Relaxed surfaces of ScTa4Ge3 (I4/mcm)

Miller indices refer to the conventional cell with roughly a = 6.7 Å, c = 12.2 Å. A slab's termination, or an adsorbate's site, needn't be the most stable one. Unless it was free, the lattice is the bulk crystal's, which may come from another functional.

A (110) slab (18 Ge, 6 Sc and 24 Ta atoms), relaxed in r2SCAN with the first 16 atoms held:
48
Lattice="7.6504 0 0 -1.782 7.44 0 0 0 28.26" pbc="T T F"
Sc 0 0 12.188
Ge 5.292 1.86 12.188
Sc 2.934 3.72 12.188
Ge 0.576 5.58 12.188
Ta 2.938 0.7 13.042
Ta -0.003 3.02 13.042
Ge 4.401 5.58 13.262
Ta 5.651 0.49 14.557
Ge 0.665 0.843 14.557
Ge 2.269 2.877 14.557
Ta 4.934 3.23 14.557
Ta -0.84 5.61 14.557
Ta 1.992 5.55 14.557
Ge 4.401 5.58 15.852
Ta 2.938 0.7 16.072
Ta -0.003 3.02 16.072
Sc 2.982 3.781 7.284
Sc 5.82 7.379 7.284
Ge 5.292 1.86 7.524
Ge 0.576 5.58 7.524
Ge 1.467 1.86 8.314
Ta 6.128 4.218 8.511
Ta 2.675 6.942 8.511
Ge 3.612 4.579 9.729
Ge 5.191 6.581 9.729
Ta 6.738 1.812 9.885
Ta 3.847 1.908 9.885
Ta 0.96 4.185 9.885
Ta 0.192 6.975 9.885
Ge 1.467 1.86 11.082
Ta 5.835 4.449 11.346
Ta 2.968 6.711 11.346
Ge 5.292 1.86 16.893
Ge 0.576 5.58 16.893
Sc 2.952 3.743 16.997
Sc 5.851 7.417 16.997
Ta 5.831 4.452 17.795
Ta 2.972 6.708 17.795
Ge 1.467 1.86 18.009
Ta 6.704 1.762 19.191
Ta 3.881 1.958 19.191
Ta 1 4.23 19.191
Ta 0.152 6.93 19.191
Ge 3.616 4.584 19.689
Ge 5.187 6.576 19.689
Ta 6.235 4.133 20.394
Ta 2.567 7.027 20.394
Ge 1.467 1.86 20.57

A (112) slab (18 Ge, 6 Sc and 24 Ta atoms), relaxed in r2SCAN with the first 16 atoms held:
48
Lattice="7.6504 0 0 0 9.4759 0 0 0 25.0732" pbc="T T F"
Ge 0.665 7.107 11.17
Ta 2.938 5.592 11.313
Ta 2.938 8.622 11.313
Ta 5.651 7.107 11.524
Sc 0 0 12.014
Sc 0 4.738 12.014
Ta 1.999 2.369 12.503
Ta 4.713 0.854 12.714
Ta 4.713 3.884 12.714
Ge 6.985 2.369 12.857
Ta 0.942 7.107 13.844
Ge 2.358 0 13.874
Ge 2.358 4.738 13.874
Ge 6.183 5.812 13.874
Ta 3.774 7.107 13.903
Ge 6.183 8.402 13.874
Ge 3.574 2.369 7.063
Ta 5.865 1.064 7.823
Ta 5.865 3.674 7.823
Ta 0.749 2.369 7.883
Sc 2.976 4.751 8.064
Sc 2.976 9.463 8.064
Ge 2.203 7.107 8.924
Ta 5.008 7.107 8.909
Ta 7.494 5.572 9.128
Ta 7.494 8.641 9.128
Ta 3.852 2.369 10.01
Ge 1.514 1.045 10.083
Ge 1.514 3.693 10.083
Ge 5.229 0.036 10.212
Ta 6.729 2.369 10.232
Ge 5.229 4.702 10.212
Ge 5.364 2.369 14.852
Ta 0.048 0.864 14.956
Ta 0.048 3.874 14.956
Ta 2.76 2.369 15.192
Sc 4.758 4.801 15.894
Sc 4.758 9.413 15.894
Ta 6.929 7.107 16.224
Ta 1.783 5.507 16.403
Ta 1.783 8.707 16.403
Ge 3.844 7.107 16.811
Ta 0.873 2.369 17.257
Ta 5.701 2.369 17.348
Ge 7.065 0.062 17.489
Ge 7.065 4.676 17.489
Ge 3.233 1.119 17.734
Ge 3.233 3.619 17.734

A (213) slab (30 Ge, 10 Sc and 40 Ta atoms), relaxed in r2SCAN with the first 26 atoms held:
80
Lattice="7.6504 0 0 2.9342 14.6926 0 0 0 26.2962" pbc="T T F"
Sc 7.65 13.751 11.049
Ta 3.774 6.397 11.078
Ta 2.717 1.474 11.175
Ge 6.985 11.245 11.265
Ta 7.654 2.993 11.355
Ge 6.183 7.657 11.377
Ta 4.713 12.747 11.51
Ge 2.358 8.696 11.649
Sc 4.716 3.642 12.248
Ge 10.009 13.28 12.848
Ta 7.654 9.228 12.987
Ta 1.779 4.29 13.142
Ge 6.183 14.319 13.12
Ge 5.382 10.731 13.232
Ta 6.716 5.81 13.322
Ta 5.658 0.887 13.419
Sc 4.716 8.225 13.448
Ta 0.84 0.871 13.477
Ta 2.717 10.641 13.574
Ge 4.051 5.72 13.664
Ge 3.249 2.131 13.776
Ta 7.654 12.16 13.754
Ta 1.779 7.222 13.909
Ge 7.074 3.171 14.048
Sc 4.716 12.809 14.648
Ge 7.074 7.754 15.247
Sc 3.315 14.635 7.359
Ge 8.422 7.135 8.135
Ge 5.291 9.693 8.135
Ge 9.085 10.736 8.161
Sc 7.753 4.616 8.41
Ge 6.919 2.079 8.49
Ta 3.045 5.816 8.53
Ta 4.526 0.695 8.58
Ta 2.04 2.142 8.685
Ge 9.107 13.218 8.686
Ta 5.526 7.128 8.836
Ta 3.84 11.807 8.949
Ta 6.68 11.932 8.853
Ta 2.899 8.648 8.995
Ta 4.579 3.498 9.223
Ge 5.239 14.155 9.216
Sc 7.588 9.163 9.684
Ge 2.301 4.132 10.506
Ta 0.019 0.066 10.559
Ge 6.228 5.147 10.6
Ge 5.444 1.565 10.842
Ta 4.66 9.821 10.805
Ta 8.577 6.45 10.936
Ta 9.59 11.357 10.94
Ta 4.746 3.689 15.366
Ge 3.2 8.796 15.536
Ge 2.449 5.251 15.61
Ta 9.424 13.496 15.566
Ta 3.805 0.294 15.696
Ta 5.63 10.047 15.794
Sc 1.777 2.714 15.886
Ta 7.489 5.115 15.949
Ge 1.067 0.193 16.043
Ta 8.49 10.012 15.954
Ta 4.766 6.646 16.074
Ge 3.194 11.314 16.307
Ge 7.115 12.323 16.377
Ta 6.527 1.762 16.5
Sc 1.829 7.29 17.241
Ge 4.194 2.29 17.726
Ta 4.865 12.979 17.68
Ta 5.61 4.629 17.91
Ta 6.53 7.806 17.901
Ta 2.757 4.521 18.017
Ta 3.901 9.308 18.059
Ge 7.958 3.237 18.241
Ta 7.429 14.317 18.162
Ta 1.954 1.07 18.287
Ta 6.368 10.631 18.346
Ge 10.107 14.439 18.346
Sc 9.327 11.866 18.483
Ge 7.985 5.682 18.731
Ge 4.147 6.742 18.744
Ge 8.647 9.338 18.765

A (101) slab (24 Ge, 8 Sc and 32 Ta atoms), relaxed in r2SCAN:
64
Lattice="6.7005 0 0 0 13.7558 0 0 0 26.6504" pbc="T T F"
Sc 0.01 8.916 7.427
Ge 0.763 1.234 7.947
Ta 0.971 3.831 8.057
Ge 4.238 8.316 8.059
Ta 4.253 11.059 8.081
Ta 5.576 5.69 8.683
Ta 2.048 12.629 8.679
Ge 3.405 4.257 8.978
Ge 6.695 11.084 9.077
Ge 4.188 0.316 9.18
Ge 0.874 7.297 9.335
Ta 5.569 2.651 9.393
Ta 2.302 9.584 9.439
Ta 2.263 2.127 10.106
Sc 3.359 6.838 10.203
Sc 6.621 13.71 10.245
Ta 0.996 4.709 10.522
Ta 5.618 9.058 10.471
Ta 4.308 11.615 10.606
Ge 5.777 6.483 11.193
Ge 2.395 13.392 11.188
Ta 4.468 4.106 11.494
Ta 1.059 11.023 11.548
Ge 0.032 2.563 11.849
Ge 3.319 9.478 11.932
Ta 4.34 1.192 12.216
Ta 1.083 7.98 12.211
Ge 2.484 5.727 12.482
Ge 5.784 12.654 12.539
Ta 2.315 3.083 13.281
Sc 0.033 5.211 13.306
Ta 4.427 7.404 13.315
Ta 5.623 9.966 13.335
Sc 3.317 12.159 13.345
Ta 1.035 0.531 13.37
Ge 4.267 4.716 14.111
Ge 0.867 11.643 14.169
Ta 5.711 2.422 14.434
Ta 2.267 9.39 14.439
Ge 0.032 7.892 14.718
Ge 3.318 1.051 14.801
Ta 2.291 6.347 15.103
Ta 5.583 13.264 15.156
Ge 0.955 3.978 15.462
Ge 4.274 10.887 15.458
Ta 5.743 5.755 16.044
Ta 2.354 12.66 16.128
Ta 4.433 8.312 16.18
Sc 3.43 3.66 16.406
Sc 6.691 10.531 16.447
Ta 1.087 1.487 16.545
Ta 1.048 7.786 17.211
Ta 4.482 0.963 17.257
Ge 2.476 10.073 17.315
Ge 5.862 3.298 17.47
Ge 3.356 6.286 17.573
Ge 6.646 13.113 17.672
Ta 1.303 4.741 17.971
Ta 4.475 11.68 17.968
Ta 5.798 6.311 18.57
Ge 5.813 9.054 18.592
Ta 2.379 13.539 18.593
Ge 2.587 2.38 18.704
Sc 3.341 8.454 19.223

A (310) slab (30 Ge, 10 Sc and 40 Ta atoms), relaxed in r2SCAN:
80
Lattice="12.0135 0 0 -6.0068 10.5944 0 0 0 24.3364" pbc="T T F"
Ge 0 2.032 7.332
Ge 0 5.753 7.685
Sc 6.007 8.439 7.672
Sc 0 8.451 7.666
Ge 6.007 0.548 7.752
Ta 4.101 2.338 7.845
Ta 7.913 2.338 7.845
Ge 6.007 4.199 7.911
Ta 3.718 5.83 7.949
Ta 8.295 5.83 7.949
Ge -3.119 8.533 7.948
Ge 3.119 8.533 7.948
Ta 1.873 0.527 8.374
Ta 10.141 0.527 8.374
Ta -1.818 3.795 8.445
Ta 1.818 3.795 8.445
Ge 6.007 6.419 9.418
Ta -1.848 6.665 9.715
Ta 1.848 6.665 9.715
Ta -1.842 10.26 9.668
Ta 1.842 10.26 9.668
Ge 6.007 10.052 9.848
Sc 6.007 2.176 9.99
Sc 0 2.128 10.094
Ge 3.019 2.146 10.197
Ge 8.994 2.146 10.197
Ge 0 4.75 10.152
Ta 4.179 4.635 10.342
Ta 7.835 4.635 10.342
Ge 0 8.417 10.419
Ta -4.17 8.132 10.46
Ta 4.17 8.132 10.46
Ge 6.007 0.129 11.629
Ta 1.863 0.256 11.71
Ta 10.15 0.256 11.71
Ta -1.864 3.854 11.946
Ta 1.864 3.854 11.946
Ge 6.007 3.754 12.09
Ge -3.029 6.357 12.168
Sc 0 6.357 12.168
Ge 3.029 6.357 12.168
Sc 6.007 6.357 12.168
Ge 6.007 8.96 12.247
Ta -1.864 8.859 12.39
Ta 1.864 8.859 12.39
Ta 4.144 1.863 12.626
Ta 7.87 1.863 12.626
Ge 0 1.99 12.707
Ge 0 4.296 13.918
Ta 4.17 4.581 13.877
Ta 7.843 4.581 13.877
Ta -4.179 8.078 13.995
Ta 4.179 8.078 13.995
Ge -3.019 10.568 14.14
Ge 3.019 10.568 14.14
Ge 0 7.963 14.184
Sc 0 10.585 14.243
Sc 6.007 10.537 14.347
Ge 6.007 2.661 14.488
Ta -1.848 6.048 14.622
Ta 1.848 6.048 14.622
Ta 1.842 2.453 14.668
Ta 10.172 2.453 14.668
Ge 6.007 6.294 14.918
Ta -1.818 8.918 15.891
Ta 1.818 8.918 15.891
Ta 4.134 1.592 15.962
Ta 7.88 1.592 15.962
Ge 3.119 4.181 16.388
Ge 8.895 4.181 16.388
Ta -3.718 6.884 16.387
Ta 3.718 6.884 16.387
Ge 6.007 8.514 16.425
Ta -4.101 10.375 16.491
Ta 4.101 10.375 16.491
Ge 0 1.571 16.584
Sc 0 4.263 16.671
Sc 6.007 4.274 16.664
Ge 0 6.96 16.651
Ge 6.007 0.087 17.005

A (100) slab (24 Ge, 8 Sc and 32 Ta atoms), relaxed in r2SCAN:
64
Lattice="6.7005 0 0 0 12.0135 0 0 0 27.0935" pbc="T T F"
Ge 3.952 0 7.363
Ge 2.748 6.007 7.363
Ta 2.365 2.138 7.779
Ta 4.336 3.869 7.779
Ta 4.336 8.145 7.779
Ta 2.365 9.876 7.779
Sc 6.639 0 8.263
Sc 0.062 6.007 8.263
Ge 0 3.003 8.544
Ge 0 9.01 8.544
Ge 2.386 0 9.406
Ge 4.315 6.007 9.406
Ta 4.406 1.776 9.668
Ta 2.295 4.23 9.668
Ta 2.295 7.783 9.668
Ta 4.406 10.237 9.668
Ta 1.088 1.881 10.792
Ta 5.613 4.125 10.792
Ta 5.613 7.888 10.792
Ta 1.088 10.132 10.792
Ge 5.87 0 10.931
Ge 0.83 6.007 10.931
Sc 3.382 0 11.866
Ge 3.35 3.003 11.876
Sc 3.319 6.007 11.866
Ge 3.35 9.01 11.876
Ge 0.944 0 12.791
Ge 5.756 6.007 12.791
Ta 5.66 1.887 12.93
Ta 1.04 4.119 12.93
Ta 1.04 7.894 12.93
Ta 5.66 10.126 12.93
Ta 2.31 1.887 14.164
Ta 4.39 4.119 14.164
Ta 4.39 7.894 14.164
Ta 2.31 10.126 14.164
Ge 4.295 0 14.302
Ge 2.406 6.007 14.302
Sc 0.032 0 15.227
Ge 0 3.003 15.217
Sc 6.669 6.007 15.227
Ge 0 9.01 15.217
Ge 2.52 0 16.162
Ge 4.181 6.007 16.162
Ta 4.438 1.881 16.301
Ta 2.263 4.125 16.301
Ta 2.263 7.888 16.301
Ta 4.438 10.132 16.301
Ta 1.055 1.776 17.426
Ta 5.645 4.23 17.426
Ta 5.645 7.783 17.426
Ta 1.055 10.237 17.426
Ge 5.736 0 17.688
Ge 0.964 6.007 17.688
Ge 3.35 3.003 18.549
Ge 3.35 9.01 18.549
Sc 3.288 0 18.83
Sc 3.412 6.007 18.83
Ta 5.715 2.138 19.315
Ta 0.986 3.869 19.315
Ta 0.986 8.145 19.315
Ta 5.715 9.876 19.315
Ge 0.602 0 19.73
Ge 6.098 6.007 19.73
